Relaxed structures from a DFT study of CH3NH2 adsorbed on Si/Ti-terminated C54-TiSi2(131) (axes a < b < c)

They can include metastable forms and reference structures, such as a clean host or a free molecule. Learned potentials proposed many of the starting structures, and made any amorphous part.

A slab (CH5NSi48Ti24), relaxed in rev-vdW-DF2 with the first 36 atoms held:
79
Lattice="11.2998 0 0 -0.3276 9.7828 0 0 0 25" pbc="T T F"
Ti 2.534 0.134 6.02
Si -0.004 1.211 6
Si 8.731 2.317 6.04
Ti 6.192 3.394 6.02
Si 3.653 4.472 6
Si 1.088 5.578 6.04
Ti 9.849 6.655 6.02
Si 7.311 7.733 6
Si 4.746 8.839 6.04
Si 6.667 0.95 6.575
Si 4.103 2.057 6.615
Ti 1.564 3.134 6.596
Si 10.325 4.211 6.575
Si 7.76 5.317 6.615
Ti 5.221 6.395 6.596
Si 2.682 7.472 6.575
Si 0.117 8.578 6.615
Ti 8.879 9.656 6.596
Si 4.083 0.167 8.302
Si 1.518 1.274 8.342
Ti 10.279 2.351 8.322
Si 7.74 3.428 8.302
Si 5.175 4.535 8.342
Ti 2.636 5.612 8.322
Si 0.098 6.689 8.302
Si 8.832 7.796 8.342
Ti 6.294 8.873 8.322
Si 8.189 1.013 8.918
Ti 5.651 2.09 8.898
Si 3.112 3.168 8.878
Si 0.547 4.274 8.918
Ti 9.308 5.351 8.898
Si 6.769 6.428 8.878
Si 4.204 7.535 8.918
Ti 1.666 8.612 8.898
Si 10.427 9.69 8.878
Si 0.515 2.389 10.621
Si 4.173 5.652 10.626
Si 7.831 8.915 10.624
Si 5.605 0.26 10.681
Ti 3.044 1.329 10.685
Si 9.261 3.524 10.683
Ti 6.703 4.593 10.685
Si 1.618 6.78 10.682
Ti 10.364 7.853 10.672
Ti 9.732 1.047 11.215
Si 7.231 2.149 11.178
Ti 2.094 4.298 11.195
Si 10.887 5.413 11.197
Ti 5.745 7.565 11.201
Si 3.246 8.667 11.177
Si 4.609 3.262 11.276
Si 8.272 6.526 11.29
Si 0.622 9.781 11.284
Ti 7.135 0.291 12.894
Si 4.684 1.284 12.91
Ti 10.794 3.536 12.888
Si 8.344 4.55 12.912
Ti 3.146 6.805 12.891
Si 0.696 7.794 12.907
Si 9.292 8.984 12.947
Si 1.969 2.473 12.966
Si 5.632 5.734 12.973
Ti 2.555 -0.001 13.435
Ti 6.213 3.266 13.436
Si -0.027 1.045 13.499
Si 8.743 2.121 13.529
Si 3.624 4.308 13.484
Si 1.138 5.33 13.506
Ti 9.862 6.535 13.528
Si 7.244 7.583 13.472
Si 4.76 8.634 13.519
N 9.887 6.579 15.748
H 9.126 5.94 16.012
H 10.759 6.103 16.01
H 8.799 8.327 16.216
H 10.562 8.534 16.176
C 9.754 7.86 16.488
H 9.795 7.71 17.577

A slab (CH5NSi48Ti24), relaxed in rev-vdW-DF2 with the first 36 atoms held:
79
Lattice="11.2998 0 0 -0.3276 9.7828 0 0 0 25" pbc="T T F"
Ti 2.534 0.134 6.02
Si -0.004 1.211 6
Si 8.731 2.317 6.04
Ti 6.192 3.394 6.02
Si 3.653 4.472 6
Si 1.088 5.578 6.04
Ti 9.849 6.655 6.02
Si 7.311 7.733 6
Si 4.746 8.839 6.04
Si 6.667 0.95 6.575
Si 4.103 2.057 6.615
Ti 1.564 3.134 6.596
Si 10.325 4.211 6.575
Si 7.76 5.317 6.615
Ti 5.221 6.395 6.596
Si 2.682 7.472 6.575
Si 0.117 8.578 6.615
Ti 8.879 9.656 6.596
Si 4.083 0.167 8.302
Si 1.518 1.274 8.342
Ti 10.279 2.351 8.322
Si 7.74 3.428 8.302
Si 5.175 4.535 8.342
Ti 2.636 5.612 8.322
Si 0.098 6.689 8.302
Si 8.832 7.796 8.342
Ti 6.294 8.873 8.322
Si 8.189 1.013 8.918
Ti 5.651 2.09 8.898
Si 3.112 3.168 8.878
Si 0.547 4.274 8.918
Ti 9.308 5.351 8.898
Si 6.769 6.428 8.878
Si 4.204 7.535 8.918
Ti 1.666 8.612 8.898
Si 10.427 9.69 8.878
Si 0.513 2.391 10.626
Si 4.173 5.654 10.626
Si 7.829 8.911 10.62
Si 5.601 0.262 10.684
Ti 3.045 1.333 10.686
Si 9.259 3.518 10.68
Ti 6.705 4.593 10.672
Si 1.62 6.782 10.682
Ti 10.359 7.85 10.685
Ti 9.734 1.038 11.2
Si 7.229 2.15 11.194
Ti 2.086 4.303 11.197
Si 10.889 5.407 11.175
Ti 5.745 7.567 11.222
Si 3.245 8.672 11.179
Si 0.951 0.002 11.278
Si 4.617 3.264 11.294
Si 8.262 6.523 11.283
Ti 7.138 0.273 12.885
Si 4.686 1.294 12.919
Ti 10.787 3.543 12.888
Si 8.34 4.533 12.886
Ti 3.151 6.816 12.896
Si 0.698 7.807 12.912
Si 1.972 2.473 12.972
Si 5.637 5.72 12.964
Si 9.285 8.993 12.968
Ti 2.556 0.006 13.437
Ti 9.87 6.52 13.433
Si -0.035 1.048 13.487
Si 8.77 2.076 13.509
Ti 6.215 3.268 13.53
Si 3.571 4.329 13.468
Si 1.101 5.373 13.516
Si 7.29 7.566 13.503
Si 4.758 8.648 13.529
N 6.145 3.349 15.749
H 6.2 2.368 16.049
H 5.195 3.669 15.973
H 8.152 3.79 16.236
H 7.071 5.203 16.151
C 7.148 4.16 16.485
H 6.998 4.108 17.574

A slab (CH5NSi48Ti24), relaxed in rev-vdW-DF2 with the first 36 atoms held:
79
Lattice="11.2998 0 0 -0.3276 9.7828 0 0 0 25" pbc="T T F"
Ti 2.534 0.134 6.02
Si -0.004 1.211 6
Si 8.731 2.317 6.04
Ti 6.192 3.394 6.02
Si 3.653 4.472 6
Si 1.088 5.578 6.04
Ti 9.849 6.655 6.02
Si 7.311 7.733 6
Si 4.746 8.839 6.04
Si 6.667 0.95 6.575
Si 4.103 2.057 6.615
Ti 1.564 3.134 6.596
Si 10.325 4.211 6.575
Si 7.76 5.317 6.615
Ti 5.221 6.395 6.596
Si 2.682 7.472 6.575
Si 0.117 8.578 6.615
Ti 8.879 9.656 6.596
Si 4.083 0.167 8.302
Si 1.518 1.274 8.342
Ti 10.279 2.351 8.322
Si 7.74 3.428 8.302
Si 5.175 4.535 8.342
Ti 2.636 5.612 8.322
Si 0.098 6.689 8.302
Si 8.832 7.796 8.342
Ti 6.294 8.873 8.322
Si 8.189 1.013 8.918
Ti 5.651 2.09 8.898
Si 3.112 3.168 8.878
Si 0.547 4.274 8.918
Ti 9.308 5.351 8.898
Si 6.769 6.428 8.878
Si 4.204 7.535 8.918
Ti 1.666 8.612 8.898
Si 10.427 9.69 8.878
Si 0.515 2.392 10.626
Si 4.172 5.655 10.624
Si 7.83 8.912 10.621
Si 5.601 0.263 10.684
Ti 3.045 1.332 10.686
Si 9.26 3.519 10.681
Ti 6.706 4.592 10.674
Si 1.62 6.782 10.682
Ti 10.358 7.85 10.686
Ti 9.735 1.038 11.199
Si 7.229 2.151 11.195
Ti 2.087 4.304 11.202
Si 10.888 5.406 11.178
Ti 5.746 7.569 11.214
Si 3.246 8.671 11.179
Si 0.951 0.001 11.277
Si 4.612 3.267 11.289
Si 8.263 6.522 11.283
Ti 7.136 0.275 12.887
Si 4.685 1.293 12.909
Ti 10.787 3.543 12.891
Si 8.339 4.534 12.896
Si 5.631 5.726 12.946
Ti 3.15 6.812 12.896
Si 0.698 7.806 12.912
Si 1.974 2.472 12.973
Si 9.282 8.994 12.968
Ti 2.556 0.005 13.436
Ti 9.869 6.521 13.435
Si -0.034 1.046 13.485
Si 8.774 2.071 13.51
Ti 6.208 3.273 13.525
Si 3.588 4.32 13.476
Si 1.101 5.372 13.518
Si 7.284 7.566 13.503
Si 4.76 8.642 13.528
N 6.35 3.57 15.722
H 6.048 4.532 15.912
H 7.35 3.527 15.95
H 5.937 1.593 16.344
H 4.526 2.681 16.301
C 5.59 2.611 16.564
H 5.716 2.816 17.638

A slab (CH5NSi48Ti24), relaxed in rev-vdW-DF2 with the first 36 atoms held:
79
Lattice="11.2998 0 0 -0.3276 9.7828 0 0 0 25" pbc="T T F"
Ti 2.534 0.134 6.02
Si -0.004 1.211 6
Si 8.731 2.317 6.04
Ti 6.192 3.394 6.02
Si 3.653 4.472 6
Si 1.088 5.578 6.04
Ti 9.849 6.655 6.02
Si 7.311 7.733 6
Si 4.746 8.839 6.04
Si 6.667 0.95 6.575
Si 4.103 2.057 6.615
Ti 1.564 3.134 6.596
Si 10.325 4.211 6.575
Si 7.76 5.317 6.615
Ti 5.221 6.395 6.596
Si 2.682 7.472 6.575
Si 0.117 8.578 6.615
Ti 8.879 9.656 6.596
Si 4.083 0.167 8.302
Si 1.518 1.274 8.342
Ti 10.279 2.351 8.322
Si 7.74 3.428 8.302
Si 5.175 4.535 8.342
Ti 2.636 5.612 8.322
Si 0.098 6.689 8.302
Si 8.832 7.796 8.342
Ti 6.294 8.873 8.322
Si 8.189 1.013 8.918
Ti 5.651 2.09 8.898
Si 3.112 3.168 8.878
Si 0.547 4.274 8.918
Ti 9.308 5.351 8.898
Si 6.769 6.428 8.878
Si 4.204 7.535 8.918
Ti 1.666 8.612 8.898
Si 10.427 9.69 8.878
Si 0.515 2.394 10.624
Si 4.172 5.651 10.621
Si 7.83 8.914 10.626
Si 5.603 0.258 10.681
Ti 3.048 1.331 10.674
Si 9.262 3.521 10.682
Ti 6.701 4.589 10.686
Si 1.617 6.785 10.684
Ti 10.359 7.853 10.686
Ti 9.73 1.043 11.202
Si 7.231 2.145 11.178
Ti 2.089 4.308 11.214
Si 10.888 5.41 11.179
Ti 5.75 7.56 11.199
Si 3.244 8.673 11.194
Si 0.955 0.006 11.289
Si 4.606 3.261 11.283
Si 8.266 6.523 11.277
Ti 7.129 0.282 12.891
Si 4.682 1.273 12.895
Si 1.974 2.465 12.947
Ti 10.792 3.551 12.896
Si 8.341 4.545 12.912
Ti 3.151 6.797 12.886
Si 0.7 7.814 12.908
Si 5.625 5.733 12.968
Si 9.288 8.994 12.973
Ti 6.212 3.26 13.435
Ti 9.871 6.526 13.436
Ti 2.551 0.012 13.525
Si 11.231 1.058 13.477
Si 8.744 2.111 13.518
Si 3.626 4.306 13.503
Si 1.103 5.381 13.528
Si 7.281 7.568 13.485
Si 4.789 8.593 13.51
N 2.695 0.308 15.722
H 3.698 0.301 15.944
H 2.359 1.257 15.918
H 2.034 8.097 16.337
H 0.582 9.13 16.306
C 1.649 9.1 16.563
H 1.773 9.305 17.637
